Relaxed crystal structures

CaAu10Al2 (Fmmm), relaxed in r2SCAN:
{"group": "Fmmm", "cell": {"a": 5.581, "b": 12.323, "c": 14.187}, "sites": [["Ca", "4a", 0, 0, 0], ["Au", "8e", 0.25, 0.25, 0], ["Au", "16m", 0, 0.1146, 0.3736], ["Au", "16m", 0, 0.1539, 0.1646], ["Al", "8d", 0.25, 0, 0.25]]}

Ca5Al5Sb (P-6m2), relaxed in r2SCAN:
{"group": "P-6m2", "cell": {"a": 5.556, "c": 10.375}, "sites": [["Ca", "1a", 0, 0, 0], ["Ca", "2h", "1/3", "2/3", 0.3266], ["Ca", "2i", "2/3", "1/3", 0.2047], ["Al", "2g", 0, 0, 0.2955], ["Al", "3k", 0.8288, 0.1712, 0.5], ["Sb", "1c", "1/3", "2/3", 0]]}

Ca2NiAl4Ge2 (I4/mmm), relaxed in r2SCAN:
{"group": "I4/mmm", "cell": {"a": 4.14, "c": 19.826}, "sites": [["Ca", "4e", 0, 0, 0.1865], ["Ni", "2a", 0, 0, 0], ["Al", "8g", 0, 0.5, 0.0657], ["Ge", "4e", 0, 0, 0.3468]]}

Ca3Al2GeAs (Imm2), relaxed in r2SCAN:
{"group": "Imm2", "cell": {"a": 4.034, "b": 4.566, "c": 18.516}, "sites": [["Ca", "2a", 0, 0, 0], ["Ca", "2b", 0, 0.5, 0.6892], ["Ca", "2b", 0, 0.5, 0.318], ["Al", "2a", 0, 0, 0.4332], ["Al", "2a", 0, 0, 0.57], ["Ge", "2b", 0, 0.5, 0.8546], ["As", "2b", 0, 0.5, 0.1537]]}

CaW2Al4 (I4/mmm), relaxed in r2SCAN:
{"group": "I4/mmm", "cell": {"a": 6.732, "c": 5.317}, "sites": [["Ca", "2a", 0, 0, 0], ["W", "4d", 0, 0.5, 0.25], ["Al", "8h", 0.3043, 0.3043, 0]]}

CaTa2Al4 (I4/mmm), relaxed in r2SCAN:
{"group": "I4/mmm", "cell": {"a": 6.93, "c": 5.439}, "sites": [["Ca", "2a", 0, 0, 0], ["Ta", "4d", 0, 0.5, 0.25], ["Al", "8h", 0.301, 0.301, 0]]}
